Relaxed surfaces of SiCu8 (Cmcm)

Miller indices refer to the conventional cell with roughly a = 7.6 Å, b = 13.1 Å, c = 4.1 Å. A slab's termination, or an adsorbate's site, needn't be the most stable one. Unless it was free, the lattice is the bulk crystal's, which may come from another functional.

A (110) slab (32 Cu and 4 Si atoms), relaxed in r2SCAN+rVV10:
36
Lattice="4.1233 0 0 0 7.5635 0 0 0 25.8029" pbc="T T F"
Cu 1.031 2.497 7.215
Cu 1.031 5.029 7.188
Cu 1.031 7.506 7.212
Cu 3.092 1.203 7.714
Si 3.092 6.25 7.705
Cu 3.092 3.782 7.76
Cu 1.031 1.251 9.285
Cu 1.031 3.777 9.309
Cu 1.031 6.272 9.343
Cu 3.092 2.486 9.949
Cu 3.092 7.549 9.938
Cu 3.092 5.041 9.997
Cu 1.031 2.524 11.419
Si 1.031 5.041 11.474
Cu 1.031 7.559 11.452
Cu 3.092 1.259 12.16
Cu 3.092 3.785 12.172
Cu 3.092 6.296 12.18
Cu 1.031 1.267 13.623
Cu 1.031 3.779 13.63
Cu 1.031 6.304 13.643
Si 3.092 2.522 14.329
Cu 3.092 0.004 14.351
Cu 3.092 5.039 14.384
Cu 1.031 2.523 15.806
Cu 1.031 0.014 15.865
Cu 1.031 5.077 15.854
Cu 3.092 1.291 16.46
Cu 3.092 3.786 16.494
Cu 3.092 6.313 16.517
Cu 1.031 3.782 18.043
Si 1.031 1.313 18.098
Cu 1.031 6.36 18.088
Cu 3.092 0.057 18.591
Cu 3.092 2.534 18.615
Cu 3.092 5.066 18.588

A (331) slab (96 Cu and 12 Si atoms), relaxed in r2SCAN+rVV10:
108
Lattice="7.5635 0 0 3.7713 13.9999 0 0 0 24.1463" pbc="T T F"
Cu 5.068 0.483 7.112
Cu 7.559 0.498 7.131
Cu 3.747 5.114 7.112
Cu 6.354 5.135 7.079
Si 8.85 5.183 7.138
Cu 2.52 0.425 7.161
Cu 5.047 9.811 7.152
Cu 7.548 9.832 7.19
Cu 10.077 9.817 7.18
Cu 8.794 11.988 7.343
Cu 3.778 2.597 7.405
Cu 6.298 2.635 7.359
Cu 1.279 2.69 7.357
Cu 2.528 7.272 7.41
Cu 5.046 7.278 7.415
Cu 7.579 7.272 7.432
Si 6.31 11.927 7.392
Cu 3.802 11.974 7.386
Cu 2.519 4.087 9.044
Cu 5.071 4.099 8.955
Cu 7.562 4.115 8.994
Cu 3.778 8.749 9.018
Si 8.822 8.726 8.97
Cu 6.303 8.754 9.013
Cu 5.034 13.425 9.023
Cu 7.562 13.425 9.031
Cu 10.073 13.415 8.991
Si 2.513 1.616 9.329
Cu 5.046 1.619 9.307
Cu 7.582 1.622 9.315
Cu 6.296 6.257 9.334
Cu 10.074 10.952 9.336
Cu 3.784 6.248 9.353
Cu 8.847 6.258 9.391
Cu 5.048 10.945 9.361
Cu 7.572 10.957 9.398
Cu 3.778 3.074 10.942
Cu 6.304 3.078 10.933
Cu 5.065 7.736 10.94
Cu 7.552 7.752 10.931
Cu 1.268 3.08 10.959
Cu 2.519 7.735 10.97
Cu 3.758 12.414 10.959
Cu 6.298 12.418 10.969
Si 8.831 12.419 10.973
Cu 1.266 0.587 11.246
Cu 6.305 0.573 11.242
Cu 5.033 5.24 11.231
Cu 8.835 9.9 11.243
Cu 3.784 0.585 11.254
Si 2.521 5.229 11.297
Cu 7.566 5.241 11.279
Cu 3.789 9.902 11.279
Cu 6.284 9.894 11.277
Si 5.043 2.057 12.849
Cu 2.53 2.046 12.915
Cu 7.561 2.045 12.867
Cu 3.78 6.701 12.892
Cu 6.297 6.7 12.9
Cu 8.822 6.713 12.905
Cu 5.051 11.392 12.87
Cu 7.545 11.384 12.867
Cu 10.063 11.387 12.903
Cu 1.26 4.208 13.213
Cu 3.786 4.212 13.204
Cu 6.296 4.207 13.187
Si 2.504 8.867 13.173
Cu 5.037 8.868 13.177
Cu 7.577 8.872 13.188
Cu 3.783 13.534 13.216
Cu 6.27 13.55 13.207
Cu 8.816 13.551 13.176
Cu 3.762 10.329 14.748
Cu 1.267 1.029 14.813
Cu 3.779 1.038 14.793
Cu 6.28 1.028 14.755
Cu 2.517 5.667 14.84
Si 5.051 5.67 14.818
Cu 7.544 5.665 14.831
Cu 6.287 10.341 14.785
Cu 8.824 10.334 14.81
Cu 5.045 3.199 15.102
Cu 3.773 7.861 15.115
Cu 6.3 7.862 15.124
Cu 5.032 12.533 15.133
Cu 7.557 12.538 15.129
Cu 2.492 3.187 15.192
Cu 7.565 3.171 15.152
Cu 8.825 7.871 15.155
Si 10.076 12.561 15.176
Cu 2.518 0.009 16.732
Cu 5.035 0.014 16.736
Cu 7.547 0.014 16.714
Cu 3.785 4.69 16.742
Cu 6.284 4.596 16.789
Cu 1.265 4.651 16.787
Cu 2.541 9.298 16.803
Cu 7.533 9.313 16.76
Si 5.025 9.36 16.755
Si 6.277 2.103 17.009
Cu 3.816 2.172 17.034
Cu 2.495 6.804 17.034
Cu 7.568 6.789 17.016
Cu 5.043 6.862 16.985
Cu 3.786 11.454 16.956
Cu 6.287 11.475 16.994
Cu 8.822 11.47 16.966
Cu 1.21 2.151 17.067

A (010) slab (32 Cu and 4 Si atoms), relaxed in r2SCAN+rVV10 with the first 12 atoms held:
36
Lattice="4.1233 0 0 0 7.5739 0 0 0 25.7897" pbc="T T F"
Si 3.092 0 11.427
Cu 3.092 2.53 11.448
Cu 3.092 5.044 11.448
Cu 1.031 1.257 12.152
Si 1.031 3.787 12.173
Cu 1.031 6.317 12.152
Cu 3.092 1.244 13.617
Cu 3.092 3.787 13.621
Cu 3.092 6.33 13.617
Cu 1.031 2.524 14.338
Cu 1.031 5.05 14.338
Cu 1.031 0 14.363
Cu 3.092 0 7.183
Cu 3.092 2.516 7.17
Cu 3.092 5.058 7.17
Cu 1.031 3.787 7.734
Cu 1.031 1.265 7.769
Cu 1.031 6.309 7.769
Cu 3.092 3.787 9.238
Cu 3.092 1.26 9.289
Cu 3.092 6.314 9.289
Cu 1.031 0 9.978
Cu 1.031 2.549 9.974
Cu 1.031 5.025 9.974
Cu 3.092 0 15.829
Cu 3.092 2.539 15.842
Cu 3.092 5.035 15.842
Cu 1.031 1.26 16.48
Cu 1.031 3.787 16.495
Cu 1.031 6.314 16.48
Cu 3.092 1.253 18.11
Si 3.092 3.787 18.109
Cu 3.092 6.321 18.11
Si 1.031 0 18.538
Cu 1.031 2.526 18.627
Cu 1.031 5.048 18.627

A (001) slab (48 Cu and 6 Si atoms), relaxed in r2SCAN+rVV10:
54
Lattice="7.5635 0 0 -3.7713 6.5562 0 0 0 24.4482" pbc="T T F"
Cu 1.272 0.713 7.069
Cu 3.781 0.708 7.11
Cu 6.307 0.727 7.112
Cu -0.001 2.934 7.051
Cu 2.521 2.917 7.062
Cu 5.064 2.925 7.11
Si -1.256 5.101 7.052
Cu 1.249 5.094 7.051
Cu 3.808 5.098 7.069
Cu 0.003 1.468 9.118
Cu 2.524 1.472 9.13
Si 5.039 1.46 9.118
Cu 1.274 3.638 9.1
Cu 3.775 3.635 9.13
Cu -2.501 5.822 9.144
Cu 2.521 5.822 9.118
Cu -1.259 3.662 9.167
Cu -0.01 5.821 9.167
Cu 1.265 0.722 11.196
Cu 3.793 0.731 11.193
Cu 6.307 0.727 11.162
Cu 0.024 2.926 11.192
Cu 2.506 2.925 11.177
Cu 5.05 2.904 11.193
Si -1.262 5.105 11.224
Cu 1.268 5.076 11.192
Cu 3.798 5.099 11.196
Si 5.054 1.451 13.224
Cu -0.006 1.457 13.252
Cu 2.525 1.48 13.256
Cu 1.286 3.631 13.271
Cu 3.768 3.63 13.256
Cu -1.258 3.652 13.255
Cu -2.514 5.829 13.286
Cu -0.001 5.826 13.255
Cu 2.527 5.835 13.252
Cu 1.271 0.734 15.33
Cu 3.802 0.735 15.281
Cu 6.293 0.735 15.304
Cu 0.017 2.922 15.318
Cu 2.518 2.918 15.348
Cu 5.051 2.894 15.281
Si -1.247 5.096 15.33
Cu 1.268 5.084 15.318
Cu 3.789 5.088 15.33
Cu -1.271 3.631 17.338
Cu -2.515 5.829 17.336
Cu 0.011 5.848 17.338
Cu -0.016 1.458 17.379
Cu 2.544 1.462 17.397
Si 5.048 1.455 17.396
Cu 1.271 3.64 17.386
Cu 3.793 3.622 17.397
Cu 2.52 5.843 17.379

A (111) slab (48 Cu and 6 Si atoms), relaxed in r2SCAN+rVV10:
54
Lattice="7.5635 0 0 3.7713 7.745 0 0 0 24.8099" pbc="T T F"
Cu 3.716 3.742 7.204
Cu 6.341 3.764 7.179
Si 8.815 3.731 7.271
Cu 5.041 1.905 8.215
Cu 7.561 1.892 8.226
Cu 2.48 1.898 8.295
Cu 5.032 5.445 8.449
Cu 7.578 5.455 8.481
Cu 10.056 5.452 8.468
Cu 1.247 0.006 9.331
Cu 3.761 0.048 9.342
Cu 6.296 0.045 9.34
Cu 3.773 3.598 9.646
Cu 6.292 3.592 9.606
Cu 8.824 3.617 9.73
Cu 6.294 5.964 10.55
Si 8.824 6.018 10.543
Cu 3.757 5.973 10.555
Si 2.518 1.719 10.745
Cu 7.562 1.731 10.734
Cu 5.033 1.76 10.721
Cu 5.06 4.117 11.715
Cu 7.528 4.128 11.742
Cu 2.522 4.109 11.775
Cu 5.043 7.677 11.932
Cu 7.557 7.684 11.931
Cu 10.072 7.681 11.956
Cu 1.263 2.26 12.854
Cu 3.778 2.256 12.878
Cu 6.292 2.263 12.878
Cu 8.813 5.831 13.035
Cu 3.807 5.812 13.068
Cu 6.275 5.823 13.095
Cu 2.53 0.435 14.089
Si 5.045 0.476 14.065
Cu 7.565 0.464 14.075
Si 2.51 3.922 14.267
Cu 5.04 3.977 14.26
Cu 7.577 3.968 14.255
Cu 10.074 6.323 15.08
Cu 5.042 6.348 15.204
Cu 7.562 6.342 15.164
Cu 3.802 2.147 15.468
Cu 1.267 2.151 15.47
Cu 6.316 2.189 15.478
Cu 3.756 4.485 16.329
Cu 8.843 4.488 16.342
Cu 6.303 4.495 16.361
Cu 5.083 0.297 16.515
Cu 2.523 0.29 16.594
Cu 7.566 0.303 16.584
Si 10.084 6.209 17.539
Cu 4.993 6.176 17.631
Cu 7.618 6.199 17.606

A (112) slab (96 Cu and 12 Si atoms), relaxed in r2SCAN+rVV10:
108
Lattice="7.5635 0 0 -0.021 13.7454 0 0 0 25.7317" pbc="T T F"
Cu 5.034 2.416 7.171
Cu 7.549 2.411 7.192
Cu 2.51 2.394 7.265
Si 6.275 7.795 7.592
Cu 1.183 7.944 7.575
Cu 3.821 7.912 7.587
Cu 6.28 0.342 7.746
Cu 3.789 0.348 7.791
Cu 1.24 0.366 7.791
Cu 5.032 5.841 8.144
Cu -0.002 5.858 8.179
Cu 2.504 5.884 8.177
Cu 7.51 12.049 8.383
Cu 2.51 12.053 8.358
Si 5.021 12.055 8.357
Cu 1.253 3.824 8.816
Cu 3.777 3.813 8.79
Cu 6.289 3.8 8.771
Cu 6.256 9.931 8.795
Cu 1.252 9.995 8.933
Cu 3.754 10.003 8.911
Si 2.513 1.687 9.547
Cu 5.031 1.73 9.507
Cu 7.552 1.699 9.518
Cu 2.5 7.916 9.66
Cu 5.036 7.922 9.737
Cu 7.515 7.938 9.733
Cu 1.241 13.331 10.135
Cu 3.778 13.349 10.175
Cu 6.262 13.354 10.159
Cu 6.293 5.802 10.334
Si 1.248 5.803 10.358
Cu 3.771 5.796 10.353
Cu 2.492 11.235 10.745
Cu 5.039 11.249 10.73
Cu 7.535 11.207 10.741
Cu 2.506 3.707 11.014
Cu 5.057 3.731 10.997
Cu 7.535 3.745 11.006
Cu 1.242 9.204 11.424
Cu 3.782 9.197 11.442
Si 6.274 9.191 11.479
Cu 1.246 1.619 11.663
Cu 3.766 1.631 11.676
Cu 6.295 1.628 11.686
Cu 0.004 7.103 12.102
Cu 2.515 7.111 12.054
Cu 5.037 7.112 12.118
Cu 2.502 13.257 12.317
Si 5.026 13.283 12.331
Cu 7.53 13.259 12.31
Cu 1.274 5.036 12.774
Cu 3.789 5.009 12.779
Cu 6.282 5.026 12.776
Cu 1.261 11.194 12.956
Cu 3.754 11.21 12.953
Cu 6.269 11.183 12.958
Si 2.516 2.936 13.401
Cu 0.012 2.96 13.422
Cu 5.04 2.962 13.415
Cu 2.505 9.107 13.614
Cu 7.538 9.116 13.63
Cu 5.027 9.108 13.678
Cu 1.268 0.845 14.046
Cu 3.798 0.843 14.056
Cu 6.317 0.855 14.069
Si 1.269 7.028 14.252
Cu 3.761 7.022 14.29
Cu 6.3 7.015 14.307
Cu 0.008 12.475 14.725
Cu 2.486 12.488 14.735
Cu 5.036 12.512 14.718
Cu 0.008 5.012 14.991
Cu 2.503 4.97 15.002
Cu 5.051 4.984 14.987
Cu 1.25 10.417 15.398
Cu 3.771 10.423 15.379
Si 6.294 10.416 15.374
Cu 1.28 2.865 15.573
Cu 3.764 2.87 15.557
Cu 6.302 2.888 15.597
Cu 0.027 8.281 15.999
Cu 2.506 8.297 15.995
Cu 5.043 8.303 16.072
Cu 2.532 0.744 16.225
Cu 0.011 0.775 16.213
Si 5.05 0.787 16.185
Cu 3.788 6.217 16.821
Cu 6.291 6.224 16.799
Cu 1.287 6.288 16.937
Cu 3.765 12.407 16.942
Cu 6.289 12.395 16.916
Cu 1.253 12.419 16.961
Cu 0.033 4.171 17.348
Si 2.521 4.164 17.375
Cu 5.033 4.166 17.373
Cu 5.039 10.335 17.554
Cu 2.51 10.378 17.588
Cu 7.544 10.362 17.553
Cu 3.774 2.126 17.94
Cu 6.323 2.108 17.941
Cu 1.284 2.132 17.986
Cu 3.722 8.307 18.144
Si 1.268 8.424 18.14
Cu 6.36 8.275 18.157
Cu 0.014 0.063 18.539
Cu 5.054 0.079 18.467
Cu 2.53 0.058 18.561
